Relaxed surfaces of Ti3N6Nb2 (Cmmm)

Miller indices refer to the conventional cell with roughly a = 4.3 Å, b = 13.1 Å, c = 4.2 Å. A slab's termination, or an adsorbate's site, needn't be the most stable one. Unless it was free, the lattice is the bulk crystal's, which may come from another functional.

A (010) slab (12 N, 4 Nb and 6 Ti atoms), relaxed in r2SCAN:
22
Lattice="4.1823 0 0 0 4.2675 0 0 0 25.792" pbc="T T F"
N 2.091 0 7.344
N 0 2.134 7.537
Nb 0 0 7.717
Ti 2.091 2.134 7.758
N 0 0 9.641
Ti 0 2.134 9.687
N 2.091 2.134 9.651
Nb 0 0 11.639
Ti 2.091 2.134 11.645
N 0 2.134 11.813
N 2.091 0 11.927
N 2.091 2.134 13.865
N 0 0 13.979
Ti 2.091 0 14.147
Nb 0 2.134 14.153
Ti 0 0 16.105
N 2.091 0 16.141
N 0 2.134 16.151
Ti 2.091 0 18.034
Nb 0 2.134 18.075
N 0 0 18.255
N 2.091 2.134 18.448

A (100) slab (30 N, 10 Nb and 15 Ti atoms), relaxed in r2SCAN:
55
Lattice="4.1823 0 0 0 12.9616 0 0 0 23.3149" pbc="T T F"
N 2.091 0 7.211
N 0 2.11 7.346
N 0 6.481 7.339
N 0 10.851 7.346
N 2.091 4.142 7.397
N 2.091 8.819 7.397
Ti 0 0 7.516
Ti 2.091 2.045 7.543
Nb 0 4.518 7.477
Nb 0 8.444 7.477
Ti 2.091 10.917 7.543
N 0 0 9.525
Nb 0 1.982 9.502
N 2.091 2.225 9.528
N 0 4.349 9.518
Ti 2.091 4.532 9.511
Ti 0 6.481 9.463
N 2.091 6.481 9.525
Ti 2.091 8.43 9.511
N 0 8.613 9.518
N 2.091 10.736 9.528
Nb 0 10.979 9.502
Ti 0 0 11.657
N 2.091 0 11.657
Ti 2.091 1.97 11.657
N 0 2.138 11.657
N 2.091 4.186 11.657
Nb 0 4.528 11.657
N 0 6.481 11.657
Nb 0 8.433 11.657
N 2.091 8.775 11.657
N 0 10.824 11.657
Ti 2.091 10.991 11.657
N 0 0 13.79
Nb 0 1.982 13.813
N 2.091 2.225 13.787
N 0 4.349 13.797
Ti 2.091 4.532 13.803
N 2.091 6.481 13.79
Ti 2.091 8.43 13.803
N 0 8.613 13.797
N 2.091 10.736 13.787
Nb 0 10.979 13.813
Ti 0 6.481 13.852
Ti 0 0 15.799
Ti 2.091 2.045 15.772
Nb 0 4.518 15.838
Nb 0 8.444 15.838
Ti 2.091 10.917 15.772
N 2.091 4.142 15.917
N 2.091 8.819 15.917
N 0 2.11 15.968
N 0 6.481 15.976
N 0 10.851 15.968
N 2.091 0 16.104

A (001) slab (18 N, 6 Nb and 9 Ti atoms), relaxed in r2SCAN with the first 11 atoms held:
33
Lattice="4.2675 0 0 2.1337 6.4808 0 0 0 25.2358" pbc="T T F"
Ti 0 0 11.572
N 2.134 0 11.572
Nb 2.134 1.968 11.572
N 4.267 2.136 11.572
N 2.134 4.344 11.572
Nb 4.267 4.513 11.572
N 0 0 13.664
Ti 4.267 1.968 13.664
N 2.134 2.266 13.664
N 4.267 4.215 13.664
Ti 2.134 4.513 13.664
N 2.134 0 7.165
N 4.267 2.163 7.294
N 2.134 4.318 7.294
Ti 0 0 7.53
Nb 2.134 2.052 7.497
Nb 4.267 4.429 7.497
N 0 0 9.46
Ti 4.267 1.982 9.469
N 2.134 2.232 9.453
N 4.267 4.249 9.453
Ti 2.134 4.499 9.469
N 2.134 0 15.722
Ti 0 0 15.787
Nb 2.134 1.957 15.794
N 4.267 2.105 15.792
N 2.134 4.376 15.792
Nb 4.267 4.524 15.794
N 0 0 17.764
Ti 4.267 1.998 17.783
N 2.134 2.327 17.81
N 4.267 4.154 17.81
Ti 2.134 4.483 17.783

A (113) slab (48 N, 16 Nb and 24 Ti atoms), relaxed in r2SCAN with the first 33 atoms held:
88
Lattice="6.823 0 0 -2.8193 12.8594 0 0 0 25.3134" pbc="T T F"
Nb 4.287 0.026 10.703
Ti -0.534 6.455 10.703
N 1.335 5.873 10.903
N 3.336 12.303 10.903
Ti 3.203 5.292 11.103
Nb -1.617 11.721 11.103
N 5.338 4.627 11.332
N 0.64 11.018 11.345
Ti 2.669 10.387 11.562
N 2.819 3.287 11.793
N -2.125 9.755 11.78
Ti 4.954 2.622 12.021
Nb 0.133 9.052 12.021
N 0 2.04 12.221
N 2.002 8.47 12.221
Ti 1.869 1.459 12.422
Nb 3.871 7.888 12.422
N 4.004 0.794 12.65
N -0.695 7.185 12.663
Ti 1.335 6.554 12.881
N 3.364 5.922 13.098
N -1.335 12.313 13.111
Nb 5.621 5.219 13.34
Ti 0.8 11.649 13.34
N 0.667 4.637 13.54
N 2.669 11.067 13.54
Nb 2.536 4.055 13.74
Ti -2.285 10.485 13.74
N 4.794 3.352 13.982
N -0.15 9.82 13.968
Ti 0 2.72 14.199
N 2.029 2.089 14.416
N 4.154 8.48 14.429
N 0.87 9.426 7.489
N 4.69 8.321 7.842
N 2.937 1.713 7.908
Ti 2.639 8.771 7.865
N 2.036 6.976 8.124
Nb -0.13 7.829 8.142
Ti 4.785 0.973 8.182
N -0.017 0.703 8.278
Ti 1.775 0.115 8.498
N -0.689 5.827 8.615
Nb 4.054 6.446 8.657
N 1.188 12.235 8.702
N 3.353 4.542 9.096
Ti 1.321 5.285 9.053
Ti 0.739 10.435 9.194
N -1.274 10.987 9.186
N 0.658 3.327 9.425
Nb 5.56 4.003 9.477
N 2.701 9.671 9.524
Nb 2.583 2.708 9.575
Ti 4.662 9.304 9.706
N 4.808 1.995 9.94
N -0.174 8.448 9.971
Ti -0.022 1.392 10.254
N 1.992 0.749 10.389
N 4.144 7.095 10.472
Nb 4.305 1.363 14.623
Ti -0.529 7.883 14.611
N 6.157 0.771 14.787
N 1.339 7.266 14.811
Nb 1.188 0.22 14.98
Ti 3.227 6.632 15.052
N 5.392 5.963 15.335
N 0.681 12.364 15.37
Ti 2.69 11.72 15.521
N 2.746 4.669 15.833
N -2.137 11.128 15.813
Ti 5.004 3.762 16.06
N -0.007 3.324 16.155
Nb 0.063 10.45 16.188
Ti 1.887 2.664 16.305
Nb 3.935 9.1 16.287
N 2.019 9.821 16.338
N 3.95 2.143 16.565
Ti 1.341 7.925 16.644
N -0.725 8.551 16.634
N 1.479 0.911 17.014
Nb -1.182 6.633 17.141
N 3.388 7.293 17.124
Ti 3.722 0.183 17.241
Nb 2.482 5.604 17.492
N 2.693 12.439 17.459
Ti -2.11 12.191 17.554
N 0.631 6.254 17.767
N -0.275 11.426 17.848

A (113) slab (48 N, 16 Nb and 24 Ti atoms), relaxed in r2SCAN with the first 33 atoms held:
88
Lattice="6.823 0 0 -2.8193 12.8594 0 0 0 25.1093" pbc="T T F"
N 0.667 3.277 10.686
N 2.669 9.706 10.686
Nb 2.536 2.695 10.886
Ti 4.538 9.125 10.886
N 4.794 1.992 11.128
N -0.15 8.46 11.115
Ti 0 1.36 11.345
N 2.029 0.728 11.562
N 4.154 7.12 11.575
Nb 4.287 0.026 11.804
Ti -0.534 6.455 11.804
N 1.335 5.873 12.004
N 3.336 12.303 12.004
Ti 3.203 5.292 12.204
Nb -1.617 11.721 12.204
N 5.338 4.627 12.433
N 0.64 11.018 12.446
Ti 2.669 10.387 12.663
N 2.819 3.287 12.894
N -2.125 9.755 12.881
Ti 4.954 2.622 13.122
Nb 0.133 9.052 13.122
N 0 2.04 13.322
N 2.002 8.47 13.322
Ti 1.869 1.459 13.523
Nb 3.871 7.888 13.523
N 4.004 0.794 13.751
N -0.695 7.185 13.764
Ti 1.335 6.554 13.982
N 3.364 5.922 14.199
N -1.335 12.313 14.212
Nb 5.621 5.219 14.441
Ti 0.8 11.649 14.441
N -0.802 12.194 7.589
N 4.275 5.529 7.701
Ti 4.029 12.574 7.674
N 3.295 10.824 7.856
Ti -0.705 4.777 7.989
Nb 1.133 11.551 7.974
N 1.316 4.523 8.063
Ti 3.111 3.946 8.287
N 0.64 9.625 8.402
Nb -1.472 10.308 8.425
N 5.352 3.179 8.507
Ti 2.675 9.125 8.834
N 4.664 8.378 8.886
N 2.894 1.945 8.972
Ti 4.855 1.445 9.15
N 1.982 7.168 9.221
N 0.012 0.66 9.298
Nb 0.062 7.824 9.27
Nb 3.907 6.524 9.371
Ti 1.973 0.249 9.506
N -0.682 5.829 9.724
N 1.172 12.291 9.752
Ti 1.317 5.221 10.047
N 3.33 4.575 10.181
N -1.357 10.938 10.26
Ti 0.767 10.304 10.5
Nb 5.635 3.87 10.555
N 0.645 4.601 14.591
N 2.69 11.075 14.618
Nb 2.507 4.06 14.766
Ti -2.255 10.464 14.818
N -0.058 9.795 15.121
N 4.836 3.337 15.15
Ti -0.002 2.641 15.336
N 2.019 2.1 15.591
N 4.099 8.492 15.569
N 1.325 7.148 15.948
Nb 4.208 1.386 15.968
Ti -0.496 7.618 16.017
Nb 1.267 0.087 16.05
N 6.17 0.79 16.094
Ti 3.186 6.495 16.083
N 5.265 5.958 16.368
Ti 2.69 11.766 16.441
N 0.627 12.33 16.446
N 2.808 4.733 16.797
N -2.121 11.152 16.857
Ti 5.039 3.983 17.036
Nb 0.231 10.307 17.005
N 0.012 3.386 17.245
Ti 2.044 3.152 17.336
Nb 4.059 9.378 17.291
N 2.09 10.059 17.514
N 3.878 2.389 17.632
N -0.873 8.769 17.686

A (311) slab (48 N, 16 Nb and 24 Ti atoms), relaxed in r2SCAN with the first 33 atoms held:
88
Lattice="8.0028 0 0 -0.3079 10.7901 0 0 0 25.4828" pbc="T T F"
Nb 5.486 3.483 10.756
Ti 1.33 8.878 10.756
N 3.892 4.619 10.96
N -0.263 10.014 10.96
Ti 6.454 0.36 11.163
Nb 2.299 5.756 11.163
N 4.634 1.658 11.395
N 0.374 7.128 11.409
Ti 6.647 8.362 11.629
N 0.965 4.275 11.863
N 4.917 9.596 11.85
Nb 3.3 0.178 12.096
Ti 7.147 5.573 12.096
N 1.707 1.315 12.299
N 5.554 6.71 12.299
Nb 0.113 2.451 12.502
Ti 3.961 7.846 12.502
N 6.191 3.824 12.748
N 2.141 9.144 12.735
Ti 4.461 5.057 12.969
N 6.782 0.971 13.203
N 2.731 6.291 13.19
Ti 4.962 2.269 13.435
Nb 0.807 7.664 13.435
N 3.368 3.405 13.639
N 7.216 8.8 13.639
Ti 1.775 4.541 13.842
Nb 5.622 9.937 13.842
N 4.006 0.519 14.088
N -0.045 5.839 14.074
Ti 2.276 1.753 14.308
N 0.546 2.986 14.529
N 4.288 8.456 14.542
N 6.928 6.271 7.518
Ti 5.32 7.287 7.844
N 3.709 8.632 7.831
N 7.66 3.313 7.948
N 0.67 0.38 8.176
Ti 6.202 4.53 8.195
N 4.27 5.777 8.151
Nb 1.878 9.86 8.204
Nb 7.105 1.508 8.531
N 4.991 2.967 8.712
Ti 2.721 7.033 8.685
N 1.021 8.252 8.732
Ti 3.331 4.22 9.086
N 5.616 0.181 9.198
N 1.587 5.423 9.157
Nb 7.754 6.727 9.249
Ti 3.974 1.493 9.542
N 2.268 2.539 9.493
N 6.065 7.927 9.54
Ti 0.625 3.709 9.686
Nb 4.504 9.217 9.724
N 6.819 4.949 10.022
N 2.583 10.441 10.031
Ti 1.175 0.869 10.2
N 7.446 2.09 10.482
N 3.169 7.577 10.505
Nb 6.664 4.358 14.734
Ti 2.425 9.755 14.736
N 1.158 0.072 14.944
N 5.047 5.512 14.921
Ti 7.568 1.213 15.132
Nb 3.424 6.618 15.135
N 5.691 2.555 15.439
N 1.503 7.992 15.471
Ti -0.231 9.19 15.676
N 2.142 5.103 15.918
N 6.063 10.445 15.931
Nb 4.272 0.976 16.158
Ti 0.347 6.363 16.299
N 2.761 2.135 16.383
Nb 1.159 3.265 16.436
N 6.705 7.585 16.446
Ti 4.96 8.684 16.36
N 7.309 4.665 16.777
Ti 5.624 5.954 16.795
N 3.341 9.945 16.758
N 7.85 1.899 17.244
N 3.944 7.157 17.172
Ti 6.004 3.258 17.271
Nb 1.929 8.525 17.39
Nb 7.248 0.17 17.666
Ti 2.972 5.607 17.674
N 0.379 9.661 17.718
N 4.667 4.495 17.843
N 1.374 6.701 18.026
